Relaxed structures: amorphous SiO2/HfO2 with an oxide layer of 50% Sr and 50% Tc

Each slab has the added oxide between SiO2 below and HfO2 above. Learned potentials melted, quenched and relaxed it. DFT then relaxed only its middle, for up to 12 steps.

A slab (Hf24O114Si24Sr4Tc4), relaxed in r2SCAN:
170
Lattice="10.5 0 0 0 10.5 0 0 0 31" pbc="T T F"
O 4.05 3.231 5.344
O 6.595 4.036 5.416
O 1.349 4.02 5.596
O 7.47 6.649 5.607
O 6.12 1.372 5.753
O 3.249 5.728 5.827
O 5.039 7.69 5.762
Si 5.555 2.891 5.928
O 9.084 4.483 6.015
O 6.96 9.418 5.963
Si 2.902 4.169 6.076
Si 7.578 5.099 6.181
Si 6.583 7.89 6.243
O 8.576 0.774 6.435
Si 0.034 3.964 6.581
Si 3.808 7.034 6.591
Si 7.029 0.372 6.689
O 2.605 8.134 6.7
O 0.534 10.145 6.933
O 0.008 2.388 6.968
Si 9.966 0.881 7.245
O 5.448 2.96 7.535
Si 1.488 8.949 7.586
O 2.979 3.756 7.668
O 6.995 5.216 7.716
O 0.316 5.029 7.772
O 6.71 7.757 7.867
O 4.504 6.445 7.965
O 0.514 7.755 8.142
O 6.599 0.377 8.314
Si 6.077 6.374 8.434
Si 4.164 3.02 8.492
O 2.411 9.719 8.672
O 9.461 0.794 8.775
Si 0.559 6.25 8.783
O 3.743 1.508 8.9
Si 2.581 0.588 9.532
O 2.02 6.219 9.562
O 1.208 1.396 9.695
O 4.707 3.778 9.836
Si 6.76 10.205 9.792
O 9.946 6.136 9.956
O 6.044 6.521 10.014
O 7.508 8.773 10.069
Si 10.212 0.997 10.197
O 5.263 10.001 10.345
O 7.343 3.707 10.641
O 7.475 0.739 10.833
Si 2.463 7.12 10.835
O 3.835 7.951 10.789
O 9.711 2.353 10.911
O 2.905 0.086 11.021
Si 6.881 7.543 10.955
Si 5.721 3.711 11.129
O 1.433 8.329 11.057
O 10.132 10.137 11.097
Si 4.053 9.5 11.28
Si 9.437 6.184 11.493
Si 8.632 3.341 11.569
O 7.896 6.505 11.588
O 5.543 2.193 11.83
Si 0.269 8.918 12.007
O 9.467 4.652 12.103
O 2.483 6.094 12.143
Si 6.855 1.336 12.216
O 5.507 4.773 12.266
O 10.061 7.445 12.307
O 6.211 8.193 12.251
O 7.936 2.464 12.82
O 4.253 9.602 12.885
O 6.609 0.159 13.296
Si 5.755 9.251 13.388
O 0.631 9.541 13.429
O 3.089 1.996 13.659
Tc 2.567 6.045 13.976
Sr 6.341 4.455 14.368
O 3.911 5.171 14.556
O 1.164 5.332 14.554
O 2.652 7.607 14.565
O 5.809 8.536 14.792
O 8.81 8.615 14.854
Tc 3.031 1.65 15.295
Hf 10.414 9.607 15.301
O 1.794 0.469 15.688
O 4.572 1.073 15.881
Hf 7.352 7.989 15.944
O 7.178 5.976 16.035
O 2.693 3.08 16.131
O 9.591 0.617 16.369
O 0.673 8.505 16.73
O 6.916 9.601 17.133
O 6.822 1.888 17.425
O 8.712 3.97 17.38
O 4.257 9.182 17.388
Hf 8.77 2.006 17.551
O 3.477 6.387 17.58
O 8.655 7.612 17.578
O 1.144 5.342 17.798
Hf 5.509 0.488 17.886
O 0.635 2.547 17.858
Hf 7.865 5.645 18.022
O 5.966 7.116 18.018
Sr 1.434 0.032 18.228
Tc 4.311 7.68 18.268
Hf 0.357 7.373 18.416
Tc 1.357 3.888 18.699
Hf 8.119 9.434 18.801
O 3.836 0.968 19.03
O 3.014 3.752 19.033
O 2.296 8.26 18.972
O 9.511 5.889 19.151
O 10.091 9.037 19.231
O 9.098 0.969 19.25
O 6.446 10.443 19.504
O 7.269 4.806 19.826
O 4.508 7.783 20.026
O 0.534 4.139 20.187
O 7.813 8.163 20.205
O 1.283 1.496 20.363
O 0.725 7.078 20.546
Hf 9.018 4.764 20.834
Hf 3.154 1.222 20.891
Sr 4.813 4.832 20.983
Hf 2.405 8.136 21.071
Hf 10.009 1.03 21.227
Hf 9.698 8.23 21.244
O 0.807 9.586 21.432
Sr 6.084 9.233 21.541
O 9.029 2.825 21.582
O 3.635 2.884 21.7
O 3.534 9.878 21.654
O 8.708 10.042 21.742
O 8.8 6.417 21.816
O 3.246 6.5 21.781
O 4.839 1.17 23.388
O 10.088 1.171 23.382
O 4.837 4.666 23.389
O 10.086 4.668 23.384
O 4.834 8.164 23.383
O 10.084 8.166 23.377
O 2.309 1.169 23.582
O 7.556 1.165 23.579
O 2.307 4.667 23.583
O 7.556 4.665 23.582
O 2.303 8.167 23.572
O 7.554 8.166 23.571
Hf 3.423 2.919 23.873
Hf 8.672 2.916 23.866
Hf 3.42 6.419 23.867
Hf 8.67 6.416 23.861
Hf 3.42 9.916 23.864
Hf 8.67 9.916 23.859
Hf 0.834 1.166 24.97
Hf 6.085 1.163 24.973
Hf 0.831 4.667 24.972
Hf 6.084 4.665 24.974
Hf 0.831 8.166 24.964
Hf 6.083 8.164 24.967
O 10.035 2.919 25.344
O 4.785 6.419 25.344
O 10.033 6.422 25.34
O 4.786 9.915 25.339
O 10.035 9.918 25.334
O 1.977 2.917 25.396
O 4.786 2.919 25.353
O 7.229 2.913 25.393
O 1.976 6.419 25.39
O 7.228 6.417 25.388
O 1.978 9.914 25.389
O 7.23 9.912 25.389

A slab (Hf24O114Si24Sr4Tc4), relaxed in r2SCAN:
170
Lattice="10.5 0 0 0 10.5 0 0 0 31" pbc="T T F"
O 5.556 5.339 5.425
O 2.915 6.08 5.452
O 4.749 7.971 5.546
O 3.831 10.454 5.464
O 6.627 9.704 5.568
O 1.243 9.675 5.699
Si 4.431 6.442 5.93
O 7.293 3.114 5.977
O 9.223 9.119 5.967
Si 5.069 9.499 6.004
O 1.045 4.351 6.086
O 0.517 7.113 6.084
Si 2.395 0.167 6.263
O 1.891 1.73 6.317
Si 1.555 5.878 6.341
O 9.864 2.401 6.388
Si 6.113 4.17 6.423
Si 0.204 8.68 6.476
Si 7.862 9.688 6.645
Si 0.844 2.901 6.822
O 4.822 3.277 6.896
Si 8.362 2.306 6.955
O 8.015 0.734 7.134
O 4.457 6.346 7.545
O 5.171 9.845 7.603
O 2.683 10.059 7.749
O 6.718 4.893 7.762
O 1.917 5.953 7.922
O 7.599 8.615 7.86
O 0.293 8.938 8.083
O 8.348 3.036 8.425
O 0.941 3.118 8.435
Si 4.509 2.993 8.475
Si 3.371 5.82 8.607
Si 4.021 10.445 8.585
O 3.85 1.557 8.674
Si 7.117 3.914 9.006
O 3.652 4.265 9.025
O 8.557 6.609 9.211
O 5.875 2.946 9.338
Si 8.017 8.122 9.335
Si 0.345 9.15 9.695
O 3.521 6.791 9.883
O 3.91 9.637 9.937
Si 0.52 3.453 9.988
O 10.306 4.909 10.026
O 9.288 8.815 10.104
O 0.523 0.147 10.246
O 6.643 8.244 10.193
O 7.618 4.579 10.361
Si 8.905 5.573 10.401
O 1.623 8.372 10.406
Si 3.26 8.262 10.529
O 9.942 2.398 10.62
O 1.772 3.463 11.007
Si 10.394 1.063 11.435
Si 5.999 8.214 11.676
O 4.362 8.186 11.766
O 8.822 6.21 11.895
O 9.1 0.365 12.148
O 6.255 6.734 12.299
O 1.048 1.453 12.5
O 6.777 9.372 12.486
Si 1.729 2.994 12.629
Si 7.553 5.931 12.894
Si 7.838 10.457 13.104
O 3.216 3.127 13.22
O 7.104 4.49 13.268
O 2.425 8.676 13.346
O 0.592 3.84 13.416
Sr 4.329 5.363 13.395
O 7.112 1.207 13.706
O 0.11 7.766 13.831
O 7.822 6.91 14.251
O 8.595 9.513 14.318
Sr 8.632 3.029 14.467
O 2.252 5.519 14.678
Tc 9.238 7.902 14.742
Sr 5.026 1.978 14.879
O 9.845 5.499 14.875
Tc 2.996 8.96 14.91
O 3.477 0.114 14.982
O 4.399 7.893 15.146
O 5.425 4.499 15.335
Tc 0.856 4.789 15.36
O 0.774 3.027 15.787
O 9.377 1.188 15.945
O 1.693 8.624 15.901
O 6.872 2.506 16.443
O 9.55 7.846 16.38
O 6.58 9.898 16.563
Si 0.146 1.738 16.791
O 0.91 5.405 16.943
Tc 6.052 4.612 16.985
O 7.733 4.836 16.955
O 1.381 0.777 17.095
O 5.55 6.298 17.219
Hf 7.678 0.864 17.308
Hf 5.477 8.436 17.32
O 3.772 9.3 17.494
O 4.731 3.486 17.605
O 9.986 2.609 17.976
O 9.095 10.354 18.257
Hf 2.482 10.367 18.547
O 6.654 1.386 19.121
O 6.044 8.467 19.12
O 3.701 1.38 19.177
O 6.291 4.505 19.188
Sr 10.195 6.438 19.172
O 1.109 8.845 19.266
Hf 5.139 2.779 19.51
O 1.253 4.567 19.486
O 1.143 1.181 19.719
Hf 10.402 3.06 19.882
Hf 10.043 10.247 19.995
O 9.052 4.365 20.35
O 8.106 6.781 20.254
O 9.199 1.536 20.627
O 3.233 6.686 20.582
O 3.08 10.006 20.661
O 8.358 9.62 20.85
O 3.621 3.289 20.884
Hf 7.267 5.028 20.888
Hf 6.85 8.214 20.92
Hf 7.31 0.994 21.067
Hf 2.563 1.496 21.115
Hf 2.325 5.013 21.064
Hf 2.096 8.273 21.076
O 6.306 2.888 21.336
O 0.848 6.537 21.492
O 1.078 2.977 21.576
O 5.979 6.479 21.586
O 0.663 9.797 21.639
O 5.97 10.058 21.559
O 2.034 1.24 23.172
O 7.284 1.241 23.17
O 2.035 4.741 23.175
O 7.285 4.742 23.172
O 2.038 8.235 23.177
O 7.285 8.238 23.173
O 4.757 1.249 23.366
O 10.007 1.239 23.365
O 10.008 4.744 23.369
O 4.756 4.751 23.368
O 4.757 8.246 23.368
O 10.009 8.24 23.368
Hf 0.622 2.992 23.655
Hf 5.872 2.999 23.654
Hf 0.626 6.492 23.66
Hf 5.875 6.498 23.657
Hf 0.623 9.991 23.655
Hf 5.872 9.996 23.654
Hf 3.287 1.247 24.756
Hf 8.535 1.24 24.755
Hf 3.287 4.747 24.76
Hf 8.537 4.741 24.757
Hf 3.289 8.245 24.761
Hf 8.538 8.24 24.757
O 1.991 2.997 25.13
O 7.241 2.995 25.129
O 1.996 6.492 25.136
O 7.245 6.492 25.131
O 1.991 9.997 25.13
O 7.24 9.995 25.129
O 4.433 2.998 25.18
O 9.682 2.989 25.178
O 4.439 6.499 25.187
O 9.687 6.492 25.185
O 4.433 9.998 25.179
O 9.682 9.991 25.179

A slab (Hf24O114Si24Sr4Tc4), relaxed in r2SCAN:
170
Lattice="10.5 0 0 0 10.5 0 0 0 31" pbc="T T F"
O 7.792 6.409 5.43
O 9.318 0.576 5.544
O 5.131 6.697 5.538
O 4.4 3.028 5.62
O 6.5 4.325 5.583
O 0.735 9.336 5.568
O 9.634 3.344 5.714
O 1.735 3.892 5.805
O 2.828 7.731 5.827
O 7.236 1.981 5.869
O 10.344 5.91 5.921
Si 6.416 5.857 6.005
Si 8.843 1.992 6.204
Si 5.953 2.95 6.185
O 9.013 8.357 6.184
Si 0.259 4.372 6.325
Si 9.833 9.723 6.28
Si 9.035 6.769 6.386
Si 2.049 9.017 6.425
Si 3.193 3.701 6.534
O 2.794 10.474 6.533
Si 3.943 6.858 6.641
O 3.531 5.275 7.014
O 6.294 5.914 7.634
O 3.059 2.506 7.656
O 9.304 1.963 7.773
O 5.747 2.725 7.774
Si 2.815 0.906 7.885
O 4.352 7.884 7.877
O 1.593 8.544 7.908
O 9.842 10.011 7.88
O 0.318 4.396 7.952
O 8.743 6.346 7.958
Si 10.226 0.905 8.607
O 1.346 0.961 8.576
Si 7.461 5.685 8.736
O 3.918 0.04 8.771
O 7.516 4.09 9.053
Si 4.107 8.947 9.105
Si 6.219 3.151 9.225
O 1.442 6.364 9.224
Si 0.901 4.837 9.44
Si 1.437 7.926 9.385
O 4.995 3.99 9.819
O 2.31 4.154 9.975
O 5.433 8.964 9.99
O 6.674 1.885 10.123
O 7.108 6.42 10.122
O 2.826 8.514 10.076
O 9.838 0.903 10.161
O 0.12 8.369 10.228
O 10.271 4.68 10.522
O 7.997 9.18 10.521
Si 3.659 3.647 10.706
O 3.577 2.107 11.048
Si 6.49 9.206 11.148
Si 9.349 8.553 11.21
Si 6.819 1.594 11.698
Si 7.271 6.642 11.711
Si 9.796 0.834 11.779
O 8.831 7.159 11.928
O 6.208 0.097 11.956
O 4.137 4.512 12.07
O 8.383 1.587 12.182
O 6.366 7.926 12.156
O 9.812 9.746 12.236
Sr 2.65 0.566 12.309
O 0.476 1.62 12.489
O 6.785 5.316 12.527
O 6.145 2.768 12.564
Sr 9.924 3.949 12.62
Si 5.532 4.255 12.859
O 3.587 2.134 14.213
O 10.282 5.556 14.271
O 3.668 9.461 14.263
O 5.218 4.283 14.447
O 2.759 4.574 15.25
Tc 3.858 3.314 15.428
Si 10.413 6.127 15.703
O 7.67 3.931 15.867
Tc 3.23 9.49 15.906
O 0.478 7.62 16.037
O 1.606 10.065 15.993
O 8.768 6.403 16.312
O 5.255 3.093 16.637
O 3.463 7.905 16.583
O 4.273 0.087 16.727
O 2.954 2.393 16.795
O 0.53 5.192 16.857
Tc 7.557 5.239 16.888
O 5.999 6.067 16.965
O 8.841 9.459 17.178
Hf 0.149 8.625 17.687
O 8.895 1.559 17.946
O 6.582 0.082 18.113
O 3.243 5.107 18.129
Sr 1.088 1.669 18.178
Hf 4.601 1.907 18.152
O 8.008 4.764 18.425
Hf 4.475 6.63 18.367
O 1.738 9.566 18.448
Tc 8.298 0.082 18.483
Hf 1.348 5.445 18.629
O 0.035 7.132 18.958
O 4.632 8.537 19.019
O 0.439 3.73 19.073
O 6.144 2.428 19.267
O 9.861 9.828 19.359
O 4.081 0.295 19.549
O 3.318 2.679 19.46
O 2.721 7.044 19.527
O 7.296 8.342 19.647
Hf 2.828 9.048 19.947
O 5.523 5.995 19.964
Hf 5.882 9.758 20.142
O 7.793 0.45 20.286
O 10.49 1.546 20.446
O 0.965 5.429 20.851
Hf 0.07 3.456 20.986
Hf 6.915 7 20.988
Hf 6.83 2.245 21.109
O 8.622 5.996 21.107
Hf 10.273 7.032 21.076
O 2.103 0.224 21.164
Hf 3.571 1.647 21.171
Sr 3.496 5.149 21.173
Hf 0.062 10.307 21.339
O 1.314 8.492 21.416
O 5.471 0.732 21.513
O 8.632 3.157 21.637
O 5.445 8.422 21.611
O 1.947 3.092 21.722
O 5.152 3.266 21.689
O 9.118 8.7 21.7
O 0.028 1.835 23.302
O 3.526 1.836 23.302
O 7.027 1.837 23.304
O 0.028 7.087 23.294
O 3.529 7.088 23.294
O 7.03 7.088 23.296
O 0.028 4.362 23.492
O 3.525 4.362 23.489
O 7.027 4.364 23.491
O 0.028 9.614 23.492
O 3.533 9.615 23.491
O 7.031 9.617 23.488
Hf 1.776 3.245 23.784
Hf 5.276 3.248 23.781
Hf 8.777 3.247 23.783
Hf 1.78 8.499 23.774
Hf 5.281 8.499 23.775
Hf 8.778 8.499 23.777
Hf 0.029 0.582 24.886
Hf 3.531 0.583 24.885
Hf 7.03 0.583 24.885
Hf 0.029 5.835 24.879
Hf 3.527 5.835 24.877
Hf 7.028 5.836 24.879
O 1.777 7.128 25.247
O 5.278 7.131 25.249
O 1.776 1.875 25.26
O 5.274 1.88 25.258
O 8.78 1.878 25.258
O 1.779 4.685 25.309
O 5.276 4.69 25.303
O 8.777 4.688 25.306
O 8.781 7.129 25.251
O 1.781 9.933 25.305
O 5.283 9.936 25.307
O 8.777 9.934 25.31

A slab (Hf24O114Si24Sr4Tc4), relaxed in r2SCAN:
170
Lattice="10.5 0 0 0 10.5 0 0 0 31" pbc="T T F"
O 3.676 7.601 5.4
O 3.082 10.198 5.534
O 5.307 5.463 5.615
O 2.122 2.226 5.696
O 2.661 4.949 5.69
O 0.123 4.007 5.891
O 5.762 9.239 5.907
Si 3.829 6.07 5.997
O 0.396 0.261 6.124
O 7.866 4.524 6.149
O 7.292 7.121 6.14
Si 4.127 9.036 6.079
O 8.884 2.026 6.25
O 8.358 9.813 6.204
Si 1.979 0.696 6.272
Si 1.704 3.715 6.253
Si 6.698 5.622 6.496
Si 9.169 3.607 6.574
Si 7.172 8.71 6.572
Si 9.377 0.523 6.702
O 3.804 6.419 7.58
O 4.008 9.13 7.695
O 2.336 0.606 7.867
O 1.901 3.538 7.856
O 6.119 5.39 8.048
O 9.402 3.874 8.159
O 7.287 8.563 8.206
O 9.405 0.626 8.329
O 8.967 6.445 8.443
Si 3.455 10.267 8.691
Si 4.685 5.792 8.771
Si 9.754 5.168 9.064
O 0.86 5.498 9.116
Si 8.414 7.812 9.117
O 4.608 0.813 9.214
Si 2.04 4.363 9.21
O 3.586 4.823 9.447
O 9.651 8.779 9.468
O 6.904 2.213 9.589
O 4.824 7.158 9.61
Si 9.731 10.382 9.735
O 3.237 9.359 10.048
Si 5.456 1.731 10.253
O 1.708 3.295 10.346
O 0.592 0.258 10.527
O 7.514 7.326 10.459
O 9.314 4.853 10.567
O 8.512 0.292 10.701
Si 4.026 8.076 10.663
Si 7.683 1.645 10.931
O 4.693 2.998 10.855
O 5.507 5.498 11.438
O 2.811 7.198 11.385
O 6.257 1.059 11.56
Si 6.355 6.962 11.585
O 5.248 8.221 11.719
O 8.541 2.712 11.768
O 10.496 7.437 11.929
Si 1.842 3.253 11.957
Si 4.724 4.144 12.035
Si 9.393 4.097 11.996
Si 0.885 0.444 12.162
O 1.947 1.675 12.338
O 3.103 4.201 12.391
O 0.42 3.827 12.478
Tc 1.509 7.776 12.547
O 1.798 9.551 12.562
O 7.013 6.947 13.047
O 10.132 0.402 13.077
O 8.765 5.064 13.073
O 5.511 3.685 13.328
O 1.717 7.075 14.038
Sr 8.022 0.026 14.053
Si 7.922 6.033 14.06
O 7.173 2.161 14.707
Si 6.271 3.494 14.784
O 8.755 7.082 14.927
O 7.051 5 14.979
O 2.937 9.273 15.211
O 9.583 3.596 15.367
O 4.671 7.101 15.385
O 5.653 9.727 15.603
Tc 4.317 8.668 15.97
O 5.348 3.418 16.076
O 8.766 9.898 16.242
Hf 8.965 7.996 16.759
Sr 6.367 1.253 16.91
Tc 9.41 3.953 16.992
O 9.52 5.649 17.162
Sr 5.718 5.539 17.376
O 7.869 3.283 17.516
O 3.898 1.032 17.56
O 0.206 3.027 17.706
O 7.315 7.707 17.737
O 0.144 8.328 17.731
O 4.001 8.503 17.652
Sr 0.044 0.263 17.768
O 3.843 3.6 18.526
Tc 3.815 1.996 18.974
O 2.021 1.756 19.346
O 5.702 1.8 19.316
O 9.144 1.726 19.498
O 6.111 4.43 19.458
O 5.451 6.963 19.508
O 9.079 9.564 19.538
O 1.739 4.391 19.595
O 2.176 7.064 19.578
O 5.638 9.523 19.61
O 2.007 9.601 19.559
O 9.147 4.286 19.651
O 9.102 7.044 19.654
Hf 0.386 8.103 19.824
Hf 7.294 8.1 19.805
Hf 3.837 8.193 19.935
Hf 0.333 3.082 20.002
Hf 7.472 3.05 19.952
O 3.867 1.373 20.826
Hf 2.036 0.291 21.143
Hf 5.688 0.295 21.122
Hf 9.092 0.321 21.094
Hf 5.541 5.525 21.098
Hf 2.162 5.577 21.109
Hf 9.107 5.677 21.172
O 0.394 1.471 21.316
O 7.332 1.482 21.289
O 7.271 6.706 21.311
O 0.394 6.696 21.355
O 3.875 6.793 21.41
O 0.336 9.431 21.548
O 7.4 4.165 21.634
O 3.879 4.284 21.595
O 7.364 9.445 21.553
O 3.829 9.482 21.578
O 0.275 4.188 21.676
O 2.099 0.098 23.256
O 5.599 0.101 23.251
O 9.09 0.1 23.253
O 2.101 5.35 23.261
O 5.603 5.353 23.262
O 9.092 5.351 23.264
O 2.104 2.821 23.45
O 5.6 2.824 23.455
O 9.099 2.825 23.452
O 2.102 8.071 23.452
O 5.605 8.071 23.455
O 9.101 8.071 23.452
Hf 0.352 3.938 23.741
Hf 3.852 3.938 23.743
Hf 7.35 3.941 23.746
Hf 0.351 9.186 23.738
Hf 3.854 9.185 23.736
Hf 7.352 9.187 23.736
Hf 2.101 1.348 24.839
Hf 5.6 1.347 24.839
Hf 9.098 1.35 24.838
Hf 2.103 6.601 24.844
Hf 5.604 6.6 24.849
Hf 9.101 6.601 24.848
O 0.344 0.053 25.209
O 3.854 0.051 25.209
O 7.347 0.054 25.21
O 0.353 5.304 25.216
O 3.852 5.303 25.218
O 7.349 5.304 25.226
O 0.352 2.494 25.262
O 3.849 2.493 25.268
O 7.35 2.496 25.269
O 0.352 7.747 25.267
O 3.853 7.745 25.267
O 7.354 7.749 25.271

A slab (Hf24O114Si24Sr4Tc4), relaxed in r2SCAN:
170
Lattice="10.5 0 0 0 10.5 0 0 0 31" pbc="T T F"
O 2.317 4.683 5.369
O 10.159 4.002 5.531
O 4.77 3.497 5.562
O 4.715 6.122 5.64
O 7.372 3.883 5.921
Si 3.841 4.795 5.961
O 1.594 2.268 6.143
Si 1.159 3.825 6.157
O 6.919 7.622 6.173
O 6.469 1.469 6.394
Si 6.066 3.047 6.445
O 2.811 0.039 6.515
Si 8.874 3.632 6.483
O 8.157 9.908 6.516
Si 5.41 7.195 6.649
O 4.389 8.449 6.717
O 8.982 2.022 6.776
O 9.612 7.793 6.93
Si 7.846 0.887 7.072
Si 8.081 8.376 7.057
Si 2.26 1.358 7.291
Si 3.17 9.232 7.408
O 3.602 4.779 7.56
O 1.856 8.238 7.575
O 1.033 4.197 7.744
O 8.996 4.578 7.805
O 5.712 3.369 8.017
O 3.384 2.216 8.104
Si 0.318 7.854 8.05
O 5.585 6.609 8.164
O 1.217 0.791 8.394
Si 4.162 3.597 8.503
O 7.567 8.204 8.616
O 7.768 0.681 8.657
Si 10.361 4.846 8.658
O 0.245 6.421 8.824
O 3.718 9.927 8.785
O 10.392 9.069 9.027
Si 6.495 7.221 9.335
Si 0.57 10.441 9.559
O 5.53 0.676 9.998
Si 7.028 1.311 9.987
O 4.061 3.885 10.083
O 10.12 4.212 10.107
O 7.094 5.908 10.101
O 5.605 8.347 10.116
Si 4.751 9.742 10.055
O 7.19 2.94 10.226
O 10.036 0.896 10.344
O 1.672 10.074 10.648
Si 7.168 4.456 10.934
O 7.677 0.521 11.249
O 4.001 9.599 11.501
Si 9.222 0.416 11.636
Si 4.281 4.106 11.712
O 0.749 5.974 11.722
O 5.863 4.51 11.88
Tc 10.421 4.529 12.011
O 8.417 4.647 11.964
Si 2.501 9.886 11.979
O 1.031 3.274 12.079
O 9.657 9.413 12.106
O 3.345 5.122 12.438
O 4.234 2.612 12.457
O 1.718 8.723 12.832
O 2.516 0.675 12.946
O 9.44 1.408 12.928
Si 0.144 8.936 13.343
Si 3.616 1.662 13.553
O 10.099 4.737 13.738
O 7.344 0.142 13.852
Sr 2.1 6.374 13.97
O 10.18 7.588 14.034
O 0.14 10.246 14.324
Sr 8.229 6.304 14.391
Tc 8.79 0.628 14.53
O 4.675 0.867 14.469
O 2.692 2.579 14.66
O 4.82 8.737 15.237
O 8.524 2.057 15.431
O 4.33 5.669 15.377
Si 4.921 10.335 15.701
O 8.844 9.853 15.771
O 5.079 3.069 15.933
O 2.249 7.903 15.938
Tc 1.789 2.739 16.193
O 1.181 4.3 16.226
O 0.534 1.61 16.275
Si 3.659 8.456 16.423
Tc 5.125 4.659 16.502
O 7.479 7.543 16.549
O 6.265 0.105 16.563
O 6.852 5.006 16.661
O 3.547 10.167 16.652
Sr 0.593 9.414 16.821
O 2.801 2.454 17.549
Hf 7.634 9.375 17.458
O 4.286 7.764 17.728
Sr 7.933 2.523 17.901
O 4.307 4.641 17.995
O 9.148 4.74 17.973
O 8.989 0.203 18.131
Hf 8.068 6.347 18.095
O 9.402 7.963 18.122
O 6.652 9.114 19.204
O 10.281 2.498 19.252
O 6.442 6.196 19.272
O 0.936 9.56 19.417
O 5.724 2.516 19.456
Hf 3.712 2.619 19.488
O 0.898 6.025 19.545
Hf 4.921 7.753 19.627
Hf 10.057 4.385 19.903
Hf 10.002 0.637 19.966
Hf 10.344 7.819 19.975
O 2.93 1.064 20.224
O 8.879 6.359 20.209
O 2.879 3.988 20.458
O 3.944 9.156 20.522
O 8.151 1.091 20.584
O 8.179 3.958 20.599
O 3.872 6.451 20.568
O 9.082 9.191 20.766
Hf 2.163 5.739 21.143
Hf 7.182 9.683 21.131
Hf 2.226 9.868 21.098
Hf 6.796 2.508 21.165
Hf 7.12 5.806 21.153
O 1.172 7.825 21.527
O 6.307 7.76 21.502
O 0.611 0.619 21.616
O 0.508 4.468 21.64
O 5.937 0.713 21.686
O 5.903 4.31 21.676
O 1.995 2.533 23.278
O 7.246 2.53 23.282
O 1.991 6.041 23.276
O 7.243 6.03 23.28
O 1.997 9.532 23.274
O 7.248 9.525 23.282
O 4.722 2.532 23.476
O 9.97 2.534 23.47
O 4.718 6.032 23.473
O 9.966 6.034 23.47
O 4.723 9.531 23.475
O 9.972 9.533 23.469
Hf 0.588 0.783 23.759
Hf 5.838 0.781 23.768
Hf 0.584 4.285 23.761
Hf 5.835 4.284 23.766
Hf 0.587 7.783 23.758
Hf 5.836 7.781 23.766
Hf 3.25 2.531 24.863
Hf 8.502 2.53 24.863
Hf 3.247 6.033 24.861
Hf 8.5 6.032 24.862
Hf 3.25 9.53 24.86
Hf 8.505 9.529 24.862
O 1.959 0.784 25.231
O 7.211 0.783 25.237
O 1.955 4.287 25.232
O 7.209 4.284 25.236
O 1.958 7.788 25.232
O 7.209 7.781 25.238
O 4.399 0.781 25.288
O 9.651 0.78 25.283
O 4.396 4.282 25.288
O 9.649 4.282 25.285
O 4.398 7.78 25.288
O 9.651 7.782 25.285
